Relaxed surfaces of Al2GeTe (I-42d)

Miller indices refer to the conventional cell with roughly a = 6.0 Å, c = 12.1 Å. A slab's termination, or an adsorbate's site, needn't be the most stable one. Unless it was free, the lattice is the bulk crystal's, which may come from another functional.

A (110) slab with H added as an adsorbate (8 Al, 4 Ge, 1 H and 4 Te atoms, net moment 1 μB), relaxed in r2SCAN+rVV10 with the first 8 atoms held:
17
Lattice="7.3026 0 0 -2.4329 6.8854 0 0 0 20.9479" pbc="T T F"
Ge 2.602 3.456 5.639
Te 7.202 0.018 5.93
Al 0.535 2.543 6.525
Al 2.413 5.691 6.664
Al 3.432 2.519 7.786
Ge 3.479 0.091 8.208
Te 5.989 3.517 8.211
Al -1.305 6.272 8.262
Ge 7.125 0.089 10.236
Te 2.375 3.511 10.228
Al 2.33 6.277 10.208
Al -0.141 2.518 10.515
Al -1.162 5.911 11.864
Ge 5.881 3.557 12.336
Al 3.596 2.652 12.52
Te 1.205 6.841 12.592
H 2.597 3.099 13.669

A (110) slab with H added as an adsorbate (8 Al, 4 Ge, 1 H and 4 Te atoms, net moment 1 μB), relaxed in r2SCAN+rVV10 with the first 8 atoms held:
17
Lattice="7.3026 0 0 -2.4329 6.8854 0 0 0 20.9479" pbc="T T F"
Ge 2.602 3.456 5.639
Te 7.202 0.018 5.93
Al 0.535 2.543 6.525
Al 2.413 5.691 6.664
Al 3.432 2.519 7.786
Ge 3.479 0.091 8.208
Te 5.989 3.517 8.211
Al -1.305 6.272 8.262
Te 2.289 3.522 10.218
Al 2.342 6.311 10.208
Ge 4.728 6.878 10.264
Al -0.22 2.428 10.524
Al 4.015 2.493 11.957
Ge -1.277 3.743 12.325
Al -1.482 6.239 12.39
Te 3.616 0.008 12.585
H -2.058 6.819 13.753

A (110) slab with H added as an adsorbate (8 Al, 4 Ge, 1 H and 4 Te atoms), relaxed in r2SCAN+rVV10 with the first 8 atoms held:
17
Lattice="7.3026 0 0 -2.4329 6.8854 0 0 0 20.9479" pbc="T T F"
Ge 2.602 3.456 5.639
Te 7.202 0.018 5.93
Al 0.535 2.543 6.525
Al 2.413 5.691 6.664
Al 3.432 2.519 7.786
Ge 3.479 0.091 8.208
Te 5.989 3.517 8.211
Al -1.305 6.272 8.262
Te 2.413 3.536 10.196
Al 2.345 6.414 10.246
Ge 7.174 0.09 10.257
Al -0.129 2.533 10.499
Al 4.225 2.066 11.493
Al -1.132 5.821 11.819
Ge 5.916 3.514 12.465
Te 1.156 6.695 12.736
H -0.495 2.915 13.565

A (110) slab (8 Al, 4 Ge and 4 Te atoms), relaxed in r2SCAN+rVV10 with the first 8 atoms held:
16
Lattice="7.3026 0 0 -2.4329 6.8854 0 0 0 20.9479" pbc="T T F"
Ge 2.602 3.456 5.639
Te 7.202 0.018 5.93
Al 0.535 2.543 6.525
Al 2.413 5.691 6.664
Al 3.432 2.519 7.786
Ge 3.479 0.091 8.208
Te 5.989 3.517 8.211
Al -1.305 6.272 8.262
Ge 7.129 0.095 10.238
Te 2.334 3.513 10.24
Al 2.347 6.265 10.188
Al -0.236 2.525 10.667
Al -1.233 5.714 11.795
Al 4.194 2.555 11.925
Te 3.565 0.03 12.524
Ge -1.05 3.476 12.818
